Relaxed surfaces of YTh2GeSi4 (Fdd2)

Miller indices refer to the conventional cell with roughly a = 5.8 Å, b = 17.3 Å, c = 14.1 Å. A slab's termination, or an adsorbate's site, needn't be the most stable one. Unless it was free, the lattice is the bulk crystal's, which may come from another functional.

A (001) slab (4 Ge, 16 Si, 8 Th and 4 Y atoms), relaxed in RPBE with the first 16 atoms held:
32
Lattice="5.8334 0 0 -2.9167 8.7624 0 0 0 28.4882" pbc="T T F"
Si 0.081 3.019 11.29
Si 2.836 5.743 11.29
Ge 2.917 0 11.76
Y 0 0 12.5
Th 2.895 2.981 12.573
Th 0.021 5.781 12.573
Si -0.061 2.859 13.719
Si 2.977 5.903 13.719
Si 1.539 1.362 14.769
Si 1.377 7.4 14.769
Ge -1.458 4.381 15.239
Y 1.458 4.381 15.98
Th 4.354 1.4 16.053
Th -1.437 7.362 16.053
Si 1.398 1.522 17.199
Si 1.519 7.24 17.199
Si 4.364 1.572 7.951
Si -1.447 7.191 7.951
Th 1.449 1.325 9.047
Th 1.468 7.437 9.047
Y -1.458 4.381 9.109
Ge 1.458 4.381 9.63
Si 4.348 1.492 10.284
Si -1.431 7.271 10.284
Si 3.03 3.03 18.194
Si -0.113 5.732 18.194
Ge 0 0 18.716
Y 2.917 0 19.361
Th 0.011 3.043 19.556
Th 2.906 5.719 19.556
Si 2.891 2.783 20.551
Si 0.026 5.979 20.551

A (001) slab with N added as an adsorbate (4 Ge, 1 N, 16 Si, 8 Th and 4 Y atoms), relaxed in RPBE with the first 24 atoms held:
33
Lattice="5.8334 0 0 -2.9167 8.7624 0 0 0 28.4882" pbc="T T F"
Si 4.364 1.572 6.701
Si -1.447 7.191 6.701
Th 1.449 1.325 7.797
Th 1.468 7.437 7.797
Y -1.458 4.381 7.859
Ge 1.458 4.381 8.38
Si 4.348 1.492 9.034
Si -1.431 7.271 9.034
Si 0.081 3.019 10.04
Si 2.836 5.743 10.04
Ge 2.917 0 10.51
Y 0 0 11.25
Th 2.895 2.981 11.323
Th 0.021 5.781 11.323
Si -0.061 2.859 12.469
Si 2.977 5.903 12.469
Si 1.539 1.362 13.519
Si 1.377 7.4 13.519
Ge -1.458 4.381 13.989
Y 1.458 4.381 14.73
Th 4.354 1.4 14.803
Th -1.437 7.362 14.803
Si 1.398 1.522 15.949
Si 1.519 7.24 15.949
Si -0.049 5.676 16.904
Si 3.008 3.042 16.966
Ge 5.739 0.056 17.364
Th 0.003 3.021 18.298
Y -0.152 8.679 18.279
Th 3.092 5.903 18.505
Si 2.887 2.824 19.32
Si 0.172 5.916 19.389
N -1.159 7.058 19.554

A (001) slab with N added as an adsorbate (4 Ge, 1 N, 16 Si, 8 Th and 4 Y atoms), relaxed in RPBE with the first 24 atoms held:
33
Lattice="5.8334 0 0 -2.9167 8.7624 0 0 0 28.4882" pbc="T T F"
Si 2.891 2.783 6.687
Si 0.026 5.979 6.687
Th 0.011 3.043 7.683
Th 2.906 5.719 7.683
Y 2.917 0 7.878
Ge 0 0 8.522
Si 3.03 3.03 9.044
Si -0.113 5.732 9.044
Si 1.398 1.522 10.04
Si 1.519 7.24 10.04
Th 4.354 1.4 11.186
Th -1.437 7.362 11.186
Y 1.458 4.381 11.258
Ge -1.458 4.381 11.999
Si 1.539 1.362 12.469
Si 1.377 7.4 12.469
Si -0.061 2.859 13.519
Si 2.977 5.903 13.519
Y 0 0 14.738
Th 2.895 2.981 14.665
Th 0.021 5.781 14.665
Ge 2.917 0 15.478
Si 0.081 3.019 15.949
Si 2.836 5.743 15.949
Si 4.402 1.467 16.942
Si -1.457 7.328 16.964
Ge 1.3 4.507 17.46
Th 1.46 7.468 18.21
Y 4.174 4.312 18.314
Th 1.614 1.53 18.399
Si -1.456 7.235 19.296
Si 4.477 1.545 19.407
N 3.135 2.684 19.559

A (001) slab with N added as an adsorbate (4 Ge, 1 N, 16 Si, 8 Th and 4 Y atoms), relaxed in RPBE with the first 24 atoms held:
33
Lattice="5.8334 0 0 -2.9167 8.7624 0 0 0 28.4882" pbc="T T F"
Si 4.364 1.572 6.701
Si -1.447 7.191 6.701
Th 1.449 1.325 7.797
Th 1.468 7.437 7.797
Y -1.458 4.381 7.859
Ge 1.458 4.381 8.38
Si 4.348 1.492 9.034
Si -1.431 7.271 9.034
Si 0.081 3.019 10.04
Si 2.836 5.743 10.04
Ge 2.917 0 10.51
Y 0 0 11.25
Th 2.895 2.981 11.323
Th 0.021 5.781 11.323
Si -0.061 2.859 12.469
Si 2.977 5.903 12.469
Si 1.539 1.362 13.519
Si 1.377 7.4 13.519
Ge -1.458 4.381 13.989
Y 1.458 4.381 14.73
Th 4.354 1.4 14.803
Th -1.437 7.362 14.803
Si 1.398 1.522 15.949
Si 1.519 7.24 15.949
Si 3.103 3.144 16.862
Si -0.105 5.716 16.977
Ge 2.818 8.725 17.4
Y 2.783 0.07 18.304
Th 2.898 5.759 18.31
Th 0.182 2.918 18.476
Si 0.008 5.959 19.333
Si 3.07 2.871 19.364
N 1.748 1.707 19.512
